Relaxed surfaces of Ge6Ga2Zr6Sc3Te (P-4m2)

Miller indices refer to the conventional cell with roughly a = 3.9 Å, c = 46.8 Å. A slab's termination, or an adsorbate's site, needn't be the most stable one. Unless it was free, the lattice is the bulk crystal's, which may come from another functional.

A (001) slab (4 Ga, 12 Ge, 6 Sc, 2 Te and 12 Zr atoms), relaxed in r2SCAN+rVV10:
36
Lattice="3.8614 0 0 0 3.8614 0 0 0 59.2716" pbc="T T F"
Te 1.931 0 7.443
Sc 0 1.931 8.329
Sc 1.931 0 10.496
Ge 0 1.931 10.973
Ge 0 0 12.815
Zr 1.931 1.931 13.3
Zr 0 0 15.559
Ge 1.931 1.931 16.057
Ge 0 1.931 17.878
Sc 1.931 0 18.363
Zr 0 1.931 20.635
Ga 1.931 0 21.127
Ge 1.931 1.931 22.869
Zr 0 0 23.468
Zr 1.931 1.931 25.662
Ga 0 0 26.227
Ge 1.931 0 27.935
Zr 0 1.931 28.561
Zr 1.931 0 30.711
Ge 0 1.931 31.336
Ga 0 0 33.044
Zr 1.931 1.931 33.609
Zr 0 0 35.804
Ge 1.931 1.931 36.402
Ga 0 1.931 38.145
Zr 1.931 0 38.636
Sc 0 1.931 40.909
Ge 1.931 0 41.394
Ge 1.931 1.931 43.215
Zr 0 0 43.713
Zr 1.931 1.931 45.972
Ge 0 0 46.457
Ge 1.931 0 48.299
Sc 0 1.931 48.775
Sc 1.931 0 50.943
Te 0 1.931 51.829

A (112) slab (16 Ga, 48 Ge, 24 Sc, 8 Te and 48 Zr atoms), relaxed in r2SCAN+rVV10:
144
Lattice="5.4609 0 0 0 47.3123 0 0 0 25.8518" pbc="T T F"
Ge 1.541 34.784 7.571
Ga 5.267 2.615 7.818
Sc 4.196 35.374 7.838
Ga 3.961 38.183 7.886
Zr 1.317 37.459 8.046
Zr 2.624 3.301 8.144
Ge 2.742 6.037 8.182
Ge 2.707 29.706 8.198
Ge 1.512 17.896 8.275
Te 4.096 21.278 8.273
Zr 5.401 5.314 8.367
Ge 0.054 32.891 8.397
Sc 4.163 18.373 8.516
Te 1.364 24.501 8.547
Zr 0.052 30.208 8.58
Ge 4.113 44.82 8.599
Sc 1.365 20.523 8.691
Zr 2.777 32.406 8.752
Ge 1.319 0.843 8.871
Ge 2.694 12.808 8.928
Zr 1.299 45.426 8.9
Zr 4.057 0.237 9.102
Ge 0.083 15.975 9.105
Sc 4.092 25.084 9.113
Ge 4.124 27.774 9.11
Ge 0.004 39.709 9.248
Zr 0.027 13.303 9.29
Sc 1.433 27.327 9.369
Ga 1.24 7.614 9.474
Zr 2.806 15.528 9.494
Ga 2.644 42.961 9.495
Zr 2.733 40.167 9.623
Ge 4.092 10.844 9.704
Zr 3.967 8.051 9.846
Zr 5.365 42.439 9.835
Sc 1.391 10.408 10.091
Ge 4.158 34.481 10.405
Sc 1.4 35.036 10.382
Zr 4.11 37.253 10.602
Ga 2.647 2.346 10.699
Zr 5.402 2.963 10.66
Ga 1.344 37.78 10.75
Zr 2.68 5.125 10.886
Ge 5.425 5.742 11.018
Ge 4.128 17.705 11.123
Sc 1.383 18.169 11.082
Ge 0.057 29.341 11.099
Zr 2.801 29.854 11.057
Sc 4.114 20.41 11.233
Zr 0.059 32.077 11.315
Te 1.379 21.175 11.445
Ge 1.342 44.473 11.415
Zr 4.05 45.122 11.419
Ge 2.775 32.575 11.451
Sc 1.363 24.686 11.596
Te 4.097 23.905 11.678
Zr 1.301 47.237 11.682
Ge 4.045 0.55 11.808
Ge 0.052 12.514 11.82
Zr 2.793 13.022 11.769
Zr 0.05 15.264 12.03
Sc 4.123 26.918 11.962
Ge 1.412 27.32 12.091
Ge 2.77 15.74 12.178
Ge 2.718 39.328 12.214
Zr 5.435 39.942 12.201
Zr 1.36 7.842 12.414
Zr 2.702 42.107 12.369
Ga 4.077 7.341 12.49
Ga 5.42 42.67 12.557
Sc 4.126 10.084 12.655
Ge 1.416 10.555 12.813
Ge 1.416 34.237 13.039
Sc 4.126 34.707 13.196
Ga 5.42 2.122 13.295
Zr 1.36 36.949 13.438
Ga 4.077 37.45 13.362
Zr 2.702 2.684 13.483
Ge 2.718 5.463 13.637
Zr 5.435 4.849 13.651
Ge 2.77 29.051 13.673
Ge 1.412 17.471 13.761
Zr 0.05 29.527 13.822
Sc 4.123 17.873 13.89
Ge 0.052 32.278 14.032
Ge 4.045 44.241 14.043
Zr 2.793 31.769 14.083
Te 4.097 20.886 14.174
Zr 1.301 44.866 14.17
Sc 1.363 20.105 14.255
Ge 1.342 0.319 14.437
Ge 2.775 12.216 14.4
Te 1.379 23.617 14.406
Zr 4.05 46.981 14.433
Zr 0.059 12.714 14.537
Sc 4.114 24.381 14.618
Ge 4.128 27.086 14.729
Zr 2.801 14.937 14.794
Ge 0.057 15.45 14.753
Sc 1.383 26.622 14.77
Ge 5.425 39.049 14.834
Zr 2.68 39.666 14.966
Ga 1.344 7.011 15.102
Zr 5.402 41.828 15.192
Ga 2.647 42.445 15.153
Zr 4.11 7.538 15.25
Ge 4.158 10.31 15.446
Sc 1.4 9.756 15.47
Sc 1.391 34.383 15.761
Zr 5.365 2.352 16.017
Zr 3.967 36.74 16.005
Ge 4.092 33.947 16.148
Zr 2.733 4.624 16.229
Ga 2.644 1.83 16.357
Zr 2.806 29.263 16.358
Ga 1.24 37.177 16.378
Sc 1.433 17.464 16.483
Ge 0.004 5.082 16.604
Zr 0.027 31.488 16.562
Ge 4.124 17.018 16.741
Sc 4.092 19.707 16.739
Ge 0.083 28.816 16.747
Zr 4.057 44.554 16.75
Ge 2.694 31.984 16.924
Ge 1.319 43.948 16.981
Zr 1.299 46.677 16.952
Zr 2.777 12.385 17.1
Sc 1.365 24.269 17.161
Zr 0.052 14.583 17.272
Te 1.364 20.29 17.305
Sc 4.163 26.418 17.336
Ge 4.113 47.283 17.253
Ge 0.054 11.9 17.455
Zr 5.401 39.477 17.485
Te 4.096 23.514 17.579
Ge 1.512 26.895 17.577
Ge 2.707 15.085 17.654
Ge 2.742 38.754 17.669
Zr 2.624 41.49 17.707
Zr 1.317 7.332 17.806
Ga 3.961 6.608 17.965
Sc 4.196 9.417 18.014
Ga 5.267 42.176 18.034
Ge 1.541 10.007 18.281

A (113) slab (16 Ga, 48 Ge, 24 Sc, 8 Te and 48 Zr atoms), relaxed in r2SCAN+rVV10 with the first 54 atoms held:
144
Lattice="5.4609 0 0 2.7304 47.7046 0 0 0 26.0023" pbc="T T F"
Zr 1.365 0.357 11.135
Ge 5.461 40.096 11.132
Ge 4.096 0.976 11.243
Zr 2.73 40.691 11.236
Ge 4.096 18.166 11.467
Sc 1.365 18.605 11.544
Ge 4.096 34.945 11.62
Zr 5.461 42.85 11.612
Sc 6.826 35.425 11.704
Ga 2.73 43.411 11.71
Ge 5.461 12.913 11.937
Sc 4.096 20.786 11.924
Zr 2.73 13.403 12.023
Te 1.365 21.573 12.061
Ge 5.461 29.725 12.096
Zr 4.096 37.661 12.093
Zr 2.73 30.204 12.179
Ga 6.826 38.147 12.178
Ga 4.096 7.682 12.411
Zr 5.461 15.625 12.41
Zr 1.365 8.168 12.496
Ge 2.73 16.104 12.494
Te 4.096 24.257 12.529
Zr 5.461 32.427 12.567
Sc 6.826 25.043 12.666
Ge 2.73 32.916 12.652
Ga 5.461 2.419 12.88
Sc 4.096 10.405 12.886
Zr 2.73 2.979 12.978
Ge 1.365 10.884 12.969
Sc 4.096 27.224 13.046
Ge 6.826 27.664 13.123
Ge 6.826 44.853 13.347
Zr 5.461 5.139 13.354
Ge 2.73 5.734 13.458
Zr 4.096 45.472 13.455
Ge 2.73 39.627 13.822
Zr 6.826 47.593 13.825
Ge 1.365 0.507 13.932
Zr 5.461 40.222 13.926
Ge 1.365 17.697 14.157
Sc 4.096 18.136 14.234
Ge 6.826 34.476 14.31
Zr 2.73 42.381 14.302
Sc 4.096 34.956 14.394
Ga 5.461 42.942 14.4
Ge 2.73 12.444 14.627
Sc 1.365 20.318 14.614
Zr 5.461 12.934 14.713
Te 4.096 21.104 14.751
Ge 2.73 29.256 14.786
Zr 6.826 37.192 14.783
Zr 5.461 29.735 14.869
Ga 4.096 37.678 14.868
Ga 5.306 3.284 7.433
Zr 2.662 3.961 7.772
Ge 6.913 45.808 7.938
Ge 2.781 6.685 8.044
Zr 5.447 5.946 8.163
Zr 4.096 46.395 8.258
Ge 1.373 1.431 8.351
Ge 2.663 40.585 8.383
Zr 4.113 0.803 8.539
Ge 1.482 18.495 8.715
Zr 5.47 41.16 8.696
Ga 5.436 43.906 8.772
Sc 4.136 18.963 8.938
Ge 6.966 35.388 8.883
Te 4.08 21.876 8.956
Zr 2.699 43.315 8.996
Sc 4.151 35.896 9.117
Ge 2.668 13.348 9.154
Ga 4.137 38.702 9.249
Sc 1.349 21.094 9.276
Ge 2.666 30.22 9.305
Zr 6.868 38.119 9.441
Ga 1.279 8.155 9.482
Zr 5.458 13.842 9.486
Ge 5.504 16.526 9.5
Te 6.823 24.991 9.513
Zr 5.464 30.717 9.66
Ge 5.477 33.422 9.663
Zr 4.003 8.577 9.832
Zr 2.767 16.046 9.815
Ge 4.072 11.367 9.927
Sc 4.092 25.552 10.036
Zr 2.733 32.906 9.952
Ga 2.692 2.825 10.228
Sc 1.373 10.894 10.229
Ge 4.094 28.237 10.18
Zr 5.449 3.446 10.296
Sc 6.863 27.782 10.388
Zr 2.712 5.58 10.675
Ge 4.119 45.297 10.707
Ge 5.458 6.206 10.828
Zr 6.829 45.943 10.77
Ga 1.348 7.163 15.06
Zr 2.747 15.147 15.08
Ge 5.464 15.646 15.105
Zr 4.115 7.708 15.188
Zr 2.747 31.971 15.249
Te 1.372 23.784 15.302
Ge 5.467 32.471 15.259
Sc 4.106 24.571 15.504
Zr 5.398 2.468 15.603
Sc 1.372 9.905 15.556
Ge 4.13 10.472 15.612
Ga 2.679 1.923 15.843
Sc 6.816 26.788 15.761
Ge 4.106 27.258 15.776
Zr 2.746 4.714 15.973
Zr 6.841 45.003 16.056
Ge 4.1 44.38 16.24
Ge 5.475 5.162 16.362
Zr 4.079 47.114 16.365
Zr 2.724 39.778 16.522
Ge 4.155 0.008 16.665
Ge 5.457 39.163 16.704
Sc 1.407 17.572 16.88
Zr 5.421 41.891 16.878
Sc 6.835 34.53 17.04
Ge 4.098 17.113 17.079
Sc 4.089 19.79 17.237
Ga 2.594 42.517 17.163
Zr 2.732 12.46 17.32
Ge 4.081 34.003 17.307
Zr 4.103 36.739 17.39
Zr 2.764 29.36 17.462
Ge 5.469 11.946 17.606
Zr 5.471 14.65 17.564
Zr 5.46 31.565 17.742
Ga 6.935 37.321 17.654
Ga 3.957 6.599 17.836
Zr 1.306 7.342 17.76
Te 1.36 20.355 17.773
Ge 5.5 28.887 17.781
Ge 2.669 15.14 17.952
Sc 4.174 9.412 18.093
Sc 6.808 24.341 18.07
Ge 2.66 32.045 18.106
Sc 4.136 26.466 18.337
Ge 1.515 10 18.374
Te 4.079 23.549 18.426
Ge 6.944 26.946 18.585

A (113) slab (16 Ga, 48 Ge, 24 Sc, 8 Te and 48 Zr atoms), relaxed in r2SCAN+rVV10 with the first 58 atoms held:
144
Lattice="5.4609 0 0 2.7304 47.7046 0 0 0 25.8702" pbc="T T F"
Ge 1.365 16.759 11
Sc 4.096 17.198 11.076
Zr 2.73 41.444 11.145
Ge 6.826 33.539 11.153
Sc 4.096 34.018 11.236
Ga 5.461 42.004 11.243
Ge 2.73 11.507 11.47
Sc 1.365 19.38 11.457
Zr 5.461 11.996 11.555
Te 4.096 20.166 11.594
Ge 2.73 28.318 11.629
Zr 6.826 36.254 11.626
Zr 5.461 28.797 11.712
Ga 4.096 36.74 11.711
Ga 1.365 6.276 11.944
Zr 2.73 14.219 11.943
Zr 4.096 6.762 12.029
Ge 5.461 14.698 12.026
Te 1.365 22.85 12.061
Zr 2.73 31.02 12.1
Sc 4.096 23.636 12.199
Ge 5.461 31.509 12.185
Ga 2.73 1.012 12.413
Sc 1.365 8.998 12.419
Zr 5.461 1.573 12.51
Ge 4.096 9.478 12.502
Sc 6.826 25.818 12.579
Ge 4.096 26.257 12.655
Zr 2.73 3.732 12.887
Ge 4.096 43.447 12.88
Ge 5.461 4.327 12.99
Zr 6.826 44.066 12.988
Ge 5.461 38.22 13.355
Zr 4.096 46.186 13.357
Zr 2.73 38.815 13.458
Ge 6.826 46.806 13.465
Ge 4.096 16.29 13.69
Sc 1.365 16.73 13.766
Ge 4.096 33.07 13.843
Zr 5.461 40.975 13.835
Sc 6.826 33.549 13.926
Ga 2.73 41.535 13.932
Sc 4.096 18.911 14.147
Ge 5.461 11.038 14.16
Zr 2.73 11.527 14.245
Te 1.365 19.697 14.284
Ge 5.461 27.85 14.319
Zr 4.096 35.785 14.316
Zr 2.73 28.328 14.402
Ga 6.826 36.272 14.401
Ga 4.096 5.807 14.634
Zr 5.461 13.75 14.633
Zr 1.365 6.293 14.719
Ge 2.73 14.229 14.716
Te 4.096 22.381 14.751
Zr 5.461 30.551 14.79
Sc 1.365 23.167 14.888
Ge 2.73 31.041 14.875
Ge 4.192 44.393 7.481
Zr 6.842 45.018 7.818
Ge 5.394 39.175 7.922
Ge 4.034 0.03 8.061
Ge 4.206 17.087 8.247
Zr 4.109 47.026 8.166
Zr 2.744 39.744 8.271
Ga 2.699 42.501 8.318
Ge 4.232 33.982 8.417
Sc 1.4 17.556 8.47
Te 1.345 20.47 8.491
Zr 5.421 41.9 8.533
Ge 5.383 11.952 8.69
Sc 6.878 34.487 8.651
Sc 4.074 19.686 8.809
Ge 5.395 28.813 8.837
Ga 6.867 37.292 8.792
Zr 2.717 12.433 9.016
Ge 2.764 15.118 9.041
Te 4.09 23.584 9.043
Zr 4.136 36.713 8.977
Ga 4.195 6.639 9.154
Zr 2.733 29.311 9.193
Ge 2.745 32.014 9.2
Zr 5.488 14.642 9.348
Zr 1.372 7.231 9.433
Ga 5.521 1.543 9.476
Ge 1.338 9.977 9.496
Zr 5.462 31.498 9.486
Sc 6.819 24.142 9.567
Ge 6.824 26.83 9.71
Sc 4.093 9.437 9.762
Zr 2.799 1.987 9.877
Sc 4.133 26.374 9.921
Ge 2.714 4.766 10.066
Ge 6.849 43.882 10.243
Zr 5.439 4.226 10.284
Zr 4.099 44.539 10.326
Ge 2.721 38.668 10.721
Zr 6.832 46.643 10.693
Zr 5.468 39.289 10.768
Ge 4.079 47.291 10.836
Ga 0.042 0.499 15.045
Sc 4.086 8.524 15.11
Ge 1.383 9.051 15.15
Zr 2.746 1.109 15.193
Sc 4.082 25.375 15.271
Ge 6.836 25.843 15.297
Zr 5.47 3.242 15.558
Ge 2.724 3.887 15.624
Zr 4.134 43.569 15.594
Ge 6.855 42.986 15.793
Zr 6.801 45.758 15.974
Zr 5.468 38.369 16.057
Ge 2.74 37.753 16.245
Sc 4.134 16.175 16.424
Zr 2.714 40.483 16.405
Ge 4.077 46.251 16.352
Ge 1.363 15.719 16.631
Sc 4.109 33.112 16.582
Ga 5.352 41.117 16.699
Sc 1.358 18.403 16.777
Ge 6.815 32.577 16.841
Zr 5.468 11.053 16.858
Zr 6.852 35.321 16.92
Zr 5.493 27.924 16.997
Ge 2.751 10.54 17.149
Zr 2.736 13.242 17.154
Ga 4.221 35.903 17.184
Te 4.089 18.965 17.302
Ge 2.769 27.45 17.315
Zr 2.728 30.128 17.332
Zr 4.142 5.839 17.36
Ge 5.398 13.737 17.508
Sc 4.072 22.883 17.53
Ga 1.416 5.259 17.55
Zr 0.047 0.751 17.74
Sc 1.422 8.068 17.658
Ge 5.392 30.613 17.657
Sc 6.863 25.012 17.836
Ga 5.594 47.698 17.834
Ge 4.238 8.565 17.922
Te 1.342 22.098 17.851
Zr 2.723 2.756 18.043
Ge 4.21 25.481 18.09
Ge 5.385 3.407 18.413

A (111) slab (16 Ga, 48 Ge, 24 Sc, 8 Te and 48 Zr atoms), relaxed in r2SCAN+rVV10:
144
Lattice="5.4609 0 0 2.7304 47.0754 0 0 0 25.7454" pbc="T T F"
Te 4.241 25.13 6.924
Sc 1.514 25.816 7.494
Ge 6.835 28.461 7.523
Ga 2.514 3.192 7.616
Sc 4.181 27.93 7.67
Ge 5.457 6.619 7.848
Zr 5.333 3.885 7.916
Ge 6.948 35.122 7.958
Zr 2.653 5.908 8.064
Ga 3.92 38.539 8.137
Sc 4.147 35.728 8.201
Ge 5.36 13.353 8.323
Zr 6.734 37.822 8.327
Ge 2.894 16.619 8.516
Ge 4.082 45.2 8.595
Ge 4.022 1.463 8.738
Zr 2.704 13.922 8.664
Ge 2.799 30.192 8.657
Zr 5.545 16.017 8.804
Ge 5.458 33.254 8.857
Zr 6.729 45.815 8.873
Zr 1.298 0.869 8.992
Ga 3.96 8.244 9.069
Zr 5.535 30.517 9.114
Ge 1.348 11.48 9.206
Zr 2.725 32.842 9.227
Zr 1.226 8.689 9.44
Ge 5.431 40.121 9.44
Sc 4.103 11.037 9.596
Ga 2.614 43.379 9.564
Te 4.213 21.621 9.706
Ge 1.443 18.333 9.762
Zr 2.701 40.596 9.792
Zr 5.335 42.872 9.925
Sc 4.217 25.416 9.973
Sc 4.136 18.73 10.076
Te 1.488 24.564 10.059
Sc 1.481 21.008 10.228
Sc 6.936 27.63 10.235
Zr 2.644 3.649 10.445
Ge 4.189 28.087 10.352
Ga 5.348 3.036 10.507
Zr 5.387 5.816 10.589
Ge 2.671 6.435 10.698
Ge 4.135 34.959 10.807
Sc 6.833 35.505 10.757
Zr 4.07 37.725 10.887
Ga 6.767 38.26 11.013
Ge 2.761 13.211 11.241
Zr 5.506 13.721 11.179
Zr 2.783 15.956 11.328
Ge 6.773 44.964 11.424
Zr 4.021 45.611 11.402
Ge 5.526 16.447 11.453
Zr 4.002 0.659 11.584
Zr 2.818 30.345 11.64
Ge 1.285 1.286 11.685
Ge 5.56 29.832 11.708
Zr 5.492 32.584 11.79
Ge 2.744 33.089 11.907
Zr 4.06 8.586 12.01
Ga 1.315 8.084 12.108
Sc 1.366 10.826 12.178
Ge 4.119 11.305 12.306
Ge 2.686 39.864 12.417
Zr 5.405 40.476 12.381
Zr 2.673 42.642 12.469
Ga 5.39 43.212 12.635
Sc 1.469 18.694 12.71
Sc 4.231 20.959 12.706
Ge 4.175 18.28 12.754
Te 4.228 24.418 12.779
Te 1.498 21.707 12.967
Sc 1.501 25.166 13.039
Sc 4.199 27.431 13.036
Ge 6.906 27.845 12.991
Ga 2.659 2.914 13.11
Zr 5.403 3.483 13.276
Ge 5.416 6.261 13.329
Zr 2.674 5.649 13.365
Ge 6.849 34.82 13.44
Sc 4.096 35.299 13.568
Ga 4.045 38.041 13.637
Zr 6.791 37.539 13.736
Ge 5.475 13.036 13.838
Zr 2.761 13.541 13.955
Ge 2.829 16.293 14.037
Zr 5.549 15.78 14.105
Ge 4.016 44.839 14.06
Zr 6.733 45.466 14.162
Zr 1.29 0.514 14.344
Ge 4.042 1.161 14.321
Ge 2.796 29.678 14.292
Zr 5.514 30.169 14.417
Ge 5.491 32.914 14.504
Zr 2.775 32.405 14.567
Ga 4.037 7.866 14.732
Zr 1.34 8.401 14.859
Ge 1.404 11.166 14.938
Sc 4.103 10.62 14.989
Ge 5.402 39.69 15.048
Zr 2.657 40.309 15.156
Ga 2.618 43.089 15.238
Zr 5.374 42.477 15.301
Ge 1.458 18.038 15.393
Sc 4.206 18.495 15.511
Sc 4.212 25.118 15.518
Te 4.219 21.561 15.687
Sc 6.866 27.395 15.67
Zr 2.605 3.254 15.82
Sc 1.487 20.709 15.773
Zr 5.431 5.529 15.953
Te 1.482 24.504 16.039
Ge 4.173 27.792 15.983
Sc 6.834 35.088 16.15
Ga 5.344 2.746 16.182
Ge 2.701 6.004 16.305
Zr 3.957 37.436 16.305
Zr 5.455 13.284 16.518
Ge 4.079 34.645 16.54
Zr 2.804 15.608 16.632
Ga 6.691 37.881 16.676
Zr 4.029 45.256 16.753
Zr 3.998 0.31 16.872
Ge 2.727 12.872 16.888
Zr 2.815 30.108 16.941
Ge 6.753 44.662 17.007
Ge 5.529 15.933 17.088
Zr 5.434 32.203 17.081
Ge 1.351 0.925 17.15
Ge 5.624 29.506 17.229
Zr 4.004 8.304 17.418
Ge 2.63 32.772 17.423
Sc 1.417 10.397 17.544
Ga 1.189 7.586 17.608
Zr 5.384 40.217 17.682
Ge 4.218 11.003 17.787
Zr 2.603 42.24 17.829
Ge 2.727 39.506 17.897
Sc 1.451 18.196 18.075
Ga 5.245 42.933 18.129
Ge 4.105 17.664 18.222
Sc 4.245 20.309 18.252
Te 1.511 20.996 18.822

A (112) slab (16 Ga, 48 Ge, 24 Sc, 8 Te and 48 Zr atoms), relaxed in r2SCAN+rVV10 with the first 58 atoms held:
144
Lattice="5.4609 0 0 0 47.3123 0 0 0 27.4032" pbc="T T F"
Zr 1.365 7.842 11.448
Sc 4.096 10.097 11.71
Ge 1.365 10.58 11.767
Ge 1.365 34.211 11.764
Sc 4.096 34.694 11.82
Zr 1.365 36.949 12.082
Ga 4.096 37.439 12.139
Ga 0 2.123 12.158
Zr 2.73 2.689 12.224
Zr 0 4.866 12.477
Ge 2.73 5.466 12.547
Ge 2.73 29.026 12.536
Ge 1.365 17.45 12.565
Sc 4.096 17.893 12.616
Zr 0 29.509 12.592
Sc 1.365 20.092 12.872
Zr 2.73 31.75 12.852
Ge 0 32.243 12.909
Ge 4.096 44.201 12.924
Te 4.096 20.885 12.964
Zr 1.365 44.825 12.997
Zr 4.096 46.963 13.245
Ge 1.365 0.275 13.318
Ge 2.73 12.232 13.333
Te 1.365 23.591 13.278
Zr 0 12.726 13.39
Sc 4.096 24.384 13.371
Sc 1.365 26.583 13.626
Zr 2.73 14.967 13.651
Ge 0 15.45 13.707
Ge 4.096 27.026 13.678
Ge 0 39.01 13.696
Zr 2.73 39.61 13.765
Zr 0 41.787 14.018
Ga 1.365 7.037 14.104
Ga 2.73 42.352 14.084
Zr 4.096 7.527 14.161
Sc 1.365 9.782 14.423
Ge 4.096 10.265 14.479
Ge 4.096 33.896 14.476
Sc 1.365 34.379 14.532
Zr 4.096 36.634 14.794
Ga 2.73 1.808 14.87
Zr 0 2.374 14.936
Ga 1.365 37.124 14.851
Zr 2.73 4.551 15.189
Ge 0 28.711 15.248
Ge 0 5.151 15.259
Ge 4.096 17.134 15.277
Sc 1.365 17.577 15.328
Zr 2.73 29.194 15.304
Sc 4.096 19.777 15.584
Zr 0 31.435 15.564
Ge 2.73 31.928 15.622
Ge 1.365 43.886 15.637
Te 1.365 20.57 15.676
Zr 4.096 44.51 15.709
Zr 1.365 46.648 15.958
Ge 4.179 44.833 7.485
Zr 1.366 45.482 7.786
Ge 1.286 0.891 7.873
Zr 4.098 0.191 8.021
Ge 5.393 39.646 8.215
Ga 2.689 42.992 8.414
Zr 2.743 40.236 8.529
Zr 5.412 42.399 8.691
Ge 4.23 34.493 9.008
Ga 2.776 2.468 9.21
Sc 1.414 35.011 9.211
Ga 1.403 37.817 9.187
Zr 4.131 37.25 9.408
Zr 0.055 2.987 9.589
Ge 5.395 29.361 9.72
Ge 0.101 5.776 9.771
Ge 4.211 17.608 9.8
Te 1.349 21.001 9.847
Zr 2.75 5.131 9.904
Ge 2.744 32.575 9.901
Sc 1.404 18.088 9.993
Zr 2.733 29.876 10.047
Sc 4.079 20.235 10.211
Te 4.093 24.151 10.227
Zr 0.001 32.077 10.216
Ge 1.379 44.472 10.267
Zr 4.09 45.14 10.314
Ge 5.413 12.49 10.548
Zr 1.372 47.262 10.559
Ge 4.081 0.603 10.668
Ge 2.764 15.678 10.686
Sc 1.361 24.741 10.716
Ge 1.362 27.43 10.707
Zr 2.734 13.002 10.814
Sc 4.132 26.988 10.94
Zr 0.027 15.233 11.039
Ge 2.717 39.296 11.038
Zr 0.003 39.924 11.048
Ga 4.091 7.349 11.129
Zr 2.74 42.084 11.272
Ga 5.459 42.656 11.41
Ge 5.444 11.913 16.019
Zr 2.722 12.406 16.11
Te 4.101 23.272 16.071
Sc 1.373 24.069 16.23
Zr 0.011 14.637 16.345
Ge 2.729 15.14 16.34
Ge 4.095 47.201 16.282
Sc 4.084 26.299 16.362
Ge 1.373 26.769 16.352
Zr 5.46 39.319 16.383
Ge 2.733 38.718 16.609
Zr 2.688 41.451 16.622
Ga 4.085 6.678 16.775
Zr 1.391 7.224 16.874
Ga 5.332 42.098 16.857
Sc 4.095 9.438 17.118
Ge 1.39 10.005 17.143
Sc 4.106 34.103 17.205
Zr 1.386 36.327 17.421
Zr 2.766 2.116 17.545
Ge 1.351 33.587 17.496
Ga 0.132 1.436 17.653
Ga 4.217 36.927 17.651
Zr 0.005 4.244 17.808
Zr 0.032 28.957 17.917
Sc 4.133 17.165 18.004
Zr 2.727 31.175 18.13
Ge 2.735 4.785 18.178
Ge 1.364 16.717 18.224
Sc 1.357 19.402 18.233
Ge 2.768 28.504 18.263
Ge 5.391 31.676 18.424
Zr 5.454 12.085 18.718
Te 4.089 19.995 18.737
Sc 4.077 23.976 18.804
Zr 2.737 14.286 18.851
Ge 2.73 11.59 19.041
Sc 1.404 26.117 18.953
Ge 5.394 14.797 19.211
Te 1.348 23.207 19.203
Ge 4.213 26.607 19.172
Zr 4.025 7.008 19.464
Ga 1.208 6.272 19.576
Sc 1.429 9.093 19.679
Ge 4.23 9.696 19.928
